Relaxed structures from a DFT study of Sb on C's site in SiC (P63mc); 4H polytype, hexagonal (h) C site

They can include metastable forms, forms that only their symmetry keeps from distorting, and reference structures, such as a clean host or a free molecule. Many lattices were held, and may come from another functional.

A supercell with the defect (35 C, 1 Sb and 36 Si atoms, charge +1), relaxed in r2SCAN:
72
Lattice="9.228 0 0 4.614 7.9917 0 0 0 10.0714" pbc="T T T"
Si 4.616 2.663 0.011
Si 3.079 5.325 0.011
Si 6.152 5.325 0.011
Si 9.23 5.327 0.001
Si 7.693 7.989 0.001
Si 10.766 7.989 0.001
C 1.586 2.689 1.791
C 7.645 2.688 1.791
C 4.616 7.936 1.791
C 4.616 2.664 1.887
C 3.08 5.324 1.887
C 6.151 5.324 1.887
C 9.23 5.323 1.894
C 7.69 7.991 1.894
C 10.769 7.991 1.894
Si 9.23 1.774 2.076
Si 3.082 1.779 2.501
Si 6.149 1.779 2.501
Si 4.616 4.438 2.514
Si 7.684 4.439 2.501
Si 10.775 4.439 2.501
Si 6.151 7.094 2.501
Si 9.23 7.102 2.521
Si 12.308 7.095 2.501
C 3.134 1.772 4.403
C 6.097 1.773 4.404
Sb 9.23 1.774 4.382
C 4.616 4.438 4.412
C 7.665 4.487 4.403
C 10.795 4.487 4.404
C 6.183 7.053 4.404
C 9.23 7.101 4.41
C 12.276 7.054 4.403
Si 4.615 2.658 5.031
Si 6.157 5.327 5.031
Si 9.23 5.333 5.038
Si 12.302 5.328 5.031
Si 7.698 7.986 5.038
Si 10.761 7.986 5.038
Si 1.853 2.843 5.185
Si 7.378 2.843 5.185
Si 4.616 7.627 5.185
C 4.615 2.663 6.922
C 3.079 5.325 6.922
C 6.153 5.325 6.922
C 9.23 5.329 6.918
C 7.695 7.988 6.918
C 10.764 7.988 6.918
C 1.583 2.687 7.007
C 7.648 2.687 7.007
C 4.615 7.939 7.007
Si 1.556 0.876 7.56
Si 4.615 0.887 7.558
Si 7.675 0.876 7.56
Si 3.113 3.57 7.599
Si 6.118 3.57 7.599
Si 9.23 3.569 7.56
Si 4.616 6.172 7.599
Si 7.691 6.213 7.558
Si 10.769 6.213 7.558
C 1.545 0.883 9.437
C 7.687 0.883 9.437
C 9.229 3.555 9.437
C 4.616 0.888 9.451
C 3.109 3.568 9.45
C 6.122 3.568 9.45
C 4.616 6.177 9.45
C 7.689 6.212 9.451
C 10.77 6.212 9.451
Si 1.574 2.682 10.003
Si 7.657 2.681 10.003
Si 4.616 7.95 10.003

A supercell with the defect (127 C, 1 Sb and 128 Si atoms, charge +1), relaxed in r2SCAN:
256
Lattice="12.304 0 0 6.152 10.6556 0 0 0 20.1428" pbc="T T T"
C 1.585 2.691 1.785
C 10.718 2.693 1.785
C 6.153 10.599 1.785
C 3.073 0.002 1.889
C 6.152 0.001 1.885
C 9.232 0.002 1.89
C 4.619 2.67 1.872
C 7.684 2.67 1.872
C 3.084 5.329 1.872
C 6.152 5.328 1.877
C 9.22 5.329 1.872
C 12.304 5.325 1.889
C 4.617 7.983 1.872
C 7.688 7.984 1.872
C 10.765 7.991 1.885
C 13.843 7.991 1.885
Si 12.304 1.776 2.079
Si 3.09 1.785 2.496
Si 6.153 1.779 2.507
Si 9.215 1.786 2.496
Si 4.619 4.443 2.509
Si 7.686 4.443 2.508
Si 10.753 4.449 2.496
Si 13.856 4.448 2.496
Si 6.153 7.099 2.508
Si 9.227 7.103 2.507
Si 12.305 7.106 2.515
Si 15.383 7.103 2.507
Si 7.691 9.752 2.496
Si 10.769 9.768 2.515
Si 13.842 9.768 2.516
Si 16.92 9.752 2.496
C 3.165 1.782 4.408
C 6.154 1.773 4.404
C 9.143 1.785 4.408
Sb 12.303 1.775 4.396
C 4.623 4.446 4.411
C 7.685 4.446 4.411
C 10.722 4.515 4.407
C 13.891 4.515 4.408
C 6.154 7.098 4.411
C 9.235 7.108 4.404
C 12.306 7.109 4.411
C 15.378 7.108 4.404
C 7.732 9.692 4.407
C 16.883 9.691 4.408
C 10.771 9.768 4.411
C 13.842 9.768 4.411
Si 6.154 -0.001 5.036
Si 4.668 2.669 5.04
Si 7.638 2.669 5.04
Si 6.153 5.329 5.042
Si 12.305 5.342 5.042
Si 3.107 5.372 5.04
Si 9.199 5.372 5.04
Si 4.593 7.945 5.04
Si 7.714 7.945 5.04
Si 10.769 7.994 5.036
Si 13.842 7.994 5.036
Si 9.24 10.65 5.042
Si 15.372 10.651 5.042
Si 1.87 2.856 5.185
Si 10.434 2.86 5.186
Si 6.155 10.27 5.186
C 3.078 -0.001 6.926
C 6.153 0.001 6.923
C 9.228 0 6.925
C 4.621 2.669 6.934
C 7.683 2.669 6.934
C 3.084 5.332 6.934
C 6.152 5.328 6.933
C 9.22 5.332 6.934
C 12.304 5.33 6.926
C 4.615 7.983 6.934
C 7.69 7.983 6.934
C 10.766 7.992 6.923
C 13.843 7.992 6.923
C 1.585 2.691 7.013
C 10.719 2.693 7.013
C 6.154 10.6 7.013
Si 1.552 0.879 7.58
Si 4.618 0.889 7.563
Si 7.686 0.889 7.563
Si 10.752 0.879 7.58
Si 3.112 3.573 7.624
Si 6.151 3.554 7.573
Si 9.19 3.573 7.625
Si 12.303 3.569 7.58
Si 4.616 6.213 7.573
Si 7.686 6.213 7.573
Si 10.762 6.218 7.563
Si 13.845 6.218 7.563
Si 6.152 8.835 7.625
Si 9.228 8.874 7.563
Si 12.304 8.879 7.557
Si 15.379 8.875 7.563
C 12.302 8.878 9.447
C 1.537 0.886 9.462
C 4.612 0.888 9.453
C 7.688 0.888 9.453
C 10.763 0.886 9.462
C 3.09 3.559 9.491
C 6.15 3.551 9.461
C 9.21 3.56 9.491
C 12.302 3.552 9.462
C 4.613 6.213 9.461
C 7.687 6.213 9.461
C 10.763 6.213 9.453
C 13.842 6.213 9.453
C 6.15 8.859 9.491
C 9.225 8.877 9.453
C 15.38 8.877 9.453
Si 1.541 2.665 10.087
Si 4.621 2.662 10.094
Si 7.681 2.662 10.094
Si 10.762 2.665 10.087
Si 6.151 5.327 10.086
Si 9.224 5.334 10.094
Si 12.303 5.33 10.081
Si 15.382 5.334 10.094
Si 7.694 7.985 10.094
Si 10.766 7.991 10.076
Si 13.84 7.992 10.076
Si 16.912 7.985 10.094
Si 6.151 10.651 10.087
Si 9.23 10.653 10.081
Si 12.303 10.654 10.076
Si 15.376 10.653 10.081
C 0 -0.001 11.966
C 3.077 -0.001 11.963
C 9.227 -0.001 11.963
C 1.538 2.664 11.966
C 4.617 2.661 11.971
C 7.687 2.661 11.971
C 10.766 2.664 11.966
C 6.152 5.328 11.966
C 9.228 5.332 11.971
C 12.304 5.329 11.963
C 15.38 5.332 11.971
C 7.694 7.99 11.971
C 10.767 7.992 11.959
C 13.841 7.992 11.959
C 16.914 7.99 11.971
C 12.304 10.654 11.959
Si 3.078 1.775 12.594
Si 6.153 1.772 12.598
Si 9.228 1.775 12.594
Si 12.305 1.777 12.593
Si 4.615 4.441 12.596
Si 7.691 4.441 12.596
Si 10.768 4.442 12.593
Si 13.842 4.442 12.593
Si 6.153 7.104 12.596
Si 9.233 7.107 12.598
Si 12.305 7.106 12.591
Si 15.377 7.107 12.598
Si 7.692 9.768 12.593
Si 10.769 9.767 12.591
Si 13.841 9.767 12.591
Si 16.917 9.768 12.593
C 3.079 1.777 14.481
C 6.154 1.774 14.483
C 9.23 1.777 14.481
C 12.306 1.778 14.481
C 4.616 4.442 14.484
C 7.692 4.442 14.484
C 10.769 4.443 14.481
C 13.844 4.443 14.481
C 6.154 7.106 14.484
C 9.234 7.108 14.483
C 12.306 7.107 14.482
C 15.379 7.108 14.483
C 7.694 9.77 14.481
C 10.77 9.769 14.482
C 13.843 9.769 14.482
C 16.919 9.77 14.481
Si 0.001 0 15.097
Si 3.08 0 15.1
Si 6.153 -0.001 15.106
Si 9.227 0 15.1
Si 1.54 2.665 15.097
Si 4.617 2.663 15.099
Si 7.689 2.663 15.099
Si 10.767 2.665 15.097
Si 6.153 5.329 15.103
Si 9.23 5.332 15.099
Si 12.305 5.331 15.1
Si 15.38 5.332 15.099
Si 7.694 7.992 15.099
Si 10.769 7.994 15.106
Si 13.842 7.994 15.106
Si 16.916 7.992 15.099
C 6.153 -0.001 16.993
C 1.541 2.666 16.981
C 4.618 2.661 16.982
C 7.686 2.661 16.982
C 10.764 2.666 16.981
C 6.152 5.328 16.987
C 9.229 5.333 16.982
C 12.304 5.332 16.985
C 15.38 5.333 16.982
C 7.695 7.99 16.982
C 10.768 7.993 16.993
C 13.841 7.993 16.993
C 16.914 7.99 16.982
C 6.153 10.653 16.981
C 9.232 10.654 16.985
C 15.377 10.654 16.985
Si 1.541 0.885 17.599
Si 4.614 0.887 17.617
Si 7.689 0.887 17.617
Si 10.762 0.885 17.599
Si 3.086 3.558 17.594
Si 6.152 3.552 17.611
Si 9.217 3.558 17.594
Si 12.304 3.556 17.599
Si 4.614 6.215 17.611
Si 7.689 6.215 17.611
Si 10.766 6.216 17.616
Si 13.842 6.216 17.616
Si 6.152 8.867 17.594
Si 9.228 8.879 17.616
Si 12.304 8.879 17.622
Si 15.379 8.879 17.616
C 1.54 0.884 19.49
C 4.612 0.887 19.514
C 7.688 0.887 19.514
C 10.761 0.885 19.49
C 3.098 3.564 19.475
C 6.15 3.552 19.505
C 9.202 3.564 19.475
C 12.302 3.554 19.49
C 4.614 6.213 19.505
C 7.687 6.213 19.505
C 10.764 6.214 19.514
C 13.841 6.214 19.514
C 6.15 8.85 19.475
C 9.226 8.878 19.514
C 12.302 8.878 19.518
C 15.379 8.878 19.514
Si 3.075 0 20.13
Si 6.151 -0.001 20.136
Si 9.228 0 20.131
Si 1.572 2.683 20.058
Si 4.619 2.667 20.123
Si 7.684 2.667 20.123
Si 10.731 2.683 20.058
Si 3.081 5.33 20.123
Si 6.151 5.327 20.127
Si 9.221 5.33 20.123
Si 12.303 5.327 20.13
Si 4.614 7.984 20.123
Si 7.689 7.984 20.123
Si 10.765 7.991 20.136
Si 13.841 7.991 20.136
Si 6.151 10.615 20.058

A supercell with the defect (35 C, 1 Sb and 36 Si atoms, charge +1), relaxed in HSE06 with r2SCAN's correction to the forces for the k-mesh:
72
Lattice="9.2062 0 0 4.6031 7.9728 0 0 0 10.0483" pbc="T T T"
Si 4.601 2.657 0.008
Si 3.067 5.313 0.008
Si 6.134 5.313 0.008
C 1.582 2.684 1.783
C 7.626 2.684 1.783
C 4.604 7.919 1.783
C 3.068 0.001 1.887
C 6.14 0.001 1.887
C 4.604 2.66 1.881
C 3.072 5.314 1.881
C 6.136 5.314 1.881
C 9.207 5.313 1.887
Si 9.21 1.774 2.066
Si 3.076 1.78 2.492
Si 6.137 1.779 2.493
Si 4.607 4.432 2.505
Si 7.669 4.432 2.492
Si 10.751 4.432 2.493
Si 6.138 7.083 2.493
Si 9.21 7.089 2.512
Si 12.281 7.083 2.492
C 3.131 1.776 4.39
C 6.09 1.776 4.391
Sb 9.214 1.778 4.368
C 4.61 4.436 4.398
C 7.654 4.484 4.389
C 10.774 4.484 4.39
C 6.173 7.047 4.391
C 12.253 7.047 4.389
C 9.213 7.093 4.396
Si 3.078 0 5.023
Si 6.135 0.001 5.023
Si 4.607 2.657 5.015
Si 6.145 5.321 5.015
Si 9.21 5.325 5.023
Si 12.276 5.321 5.015
Si 1.851 2.842 5.171
Si 7.363 2.842 5.171
Si 4.607 7.616 5.171
C 4.604 2.659 6.901
C 3.072 5.315 6.901
C 6.138 5.315 6.901
C 9.208 5.319 6.899
C 7.677 7.971 6.899
C 10.739 7.971 6.899
C 1.58 2.683 6.988
C 7.63 2.683 6.988
C 4.604 7.923 6.988
Si 1.55 0.875 7.539
Si 4.602 0.885 7.537
Si 7.654 0.874 7.539
Si 9.205 3.561 7.539
Si 7.67 6.199 7.537
Si 10.74 6.199 7.537
Si 3.104 3.563 7.578
Si 6.1 3.563 7.578
Si 4.602 6.157 7.578
C 1.534 0.879 9.412
C 4.598 0.884 9.426
C 7.662 0.878 9.412
C 9.201 3.544 9.412
C 3.096 3.558 9.425
C 6.099 3.558 9.425
C 4.598 6.159 9.425
C 7.664 6.195 9.426
C 10.737 6.195 9.426
Si 1.567 2.676 9.974
Si 7.635 2.676 9.974
Si 9.204 5.315 10.046
Si 4.601 7.931 9.974
Si 7.671 7.97 10.046
Si 10.737 7.971 10.046

A supercell with the defect (35 C, 1 Sb and 36 Si atoms, charge +1), relaxed in PBEsol with r2SCAN's correction to the forces for the k-mesh:
72
Lattice="9.2371 0 0 4.6185 7.9995 0 0 0 10.0796" pbc="T T T"
Si 4.616 2.666 0.01
Si 3.077 5.331 0.01
Si 6.154 5.331 0.01
C 1.589 2.695 1.789
C 7.649 2.695 1.789
C 4.62 7.942 1.788
C 3.078 0.001 1.893
C 6.161 0.001 1.893
C 4.619 2.668 1.888
C 3.082 5.331 1.888
C 6.157 5.332 1.888
C 9.238 5.331 1.893
Si 9.24 1.779 2.058
Si 3.086 1.785 2.501
Si 6.158 1.785 2.501
Si 4.622 4.446 2.513
Si 7.695 4.447 2.501
Si 10.786 4.447 2.501
Si 6.159 7.107 2.501
Si 9.241 7.113 2.52
Si 12.323 7.107 2.501
C 3.141 1.78 4.401
C 6.11 1.781 4.403
Sb 9.245 1.784 4.378
C 4.626 4.451 4.411
C 7.681 4.501 4.401
C 10.808 4.501 4.403
C 6.196 7.072 4.403
C 9.245 7.118 4.41
C 12.293 7.073 4.401
Si 3.088 0.001 5.038
Si 6.157 0.002 5.038
Si 4.622 2.666 5.03
Si 6.166 5.339 5.03
Si 9.241 5.344 5.038
Si 12.317 5.34 5.03
Si 1.865 2.856 5.191
Si 7.381 2.857 5.191
Si 4.623 7.633 5.191
C 4.62 2.667 6.921
C 3.081 5.334 6.921
C 6.16 5.333 6.921
C 9.239 5.337 6.921
C 7.702 7.998 6.921
C 10.775 7.998 6.921
C 1.584 2.691 7.014
C 7.657 2.692 7.014
C 4.62 7.951 7.014
Si 1.555 0.877 7.563
Si 4.617 0.888 7.561
Si 7.68 0.878 7.563
Si 3.116 3.575 7.601
Si 6.119 3.575 7.602
Si 9.236 3.572 7.563
Si 4.618 6.176 7.601
Si 7.696 6.219 7.561
Si 10.776 6.22 7.561
C 1.539 0.881 9.443
C 7.687 0.881 9.442
C 9.231 3.556 9.443
C 4.613 0.887 9.456
C 3.107 3.57 9.455
C 6.118 3.57 9.455
C 4.613 6.177 9.455
C 7.689 6.216 9.456
C 10.773 6.216 9.456
Si 1.572 2.685 10.004
Si 7.659 2.685 10.004
Si 4.616 7.956 10.004
Si 9.234 5.333 10.078
Si 7.696 7.997 10.078
Si 10.773 7.997 10.078
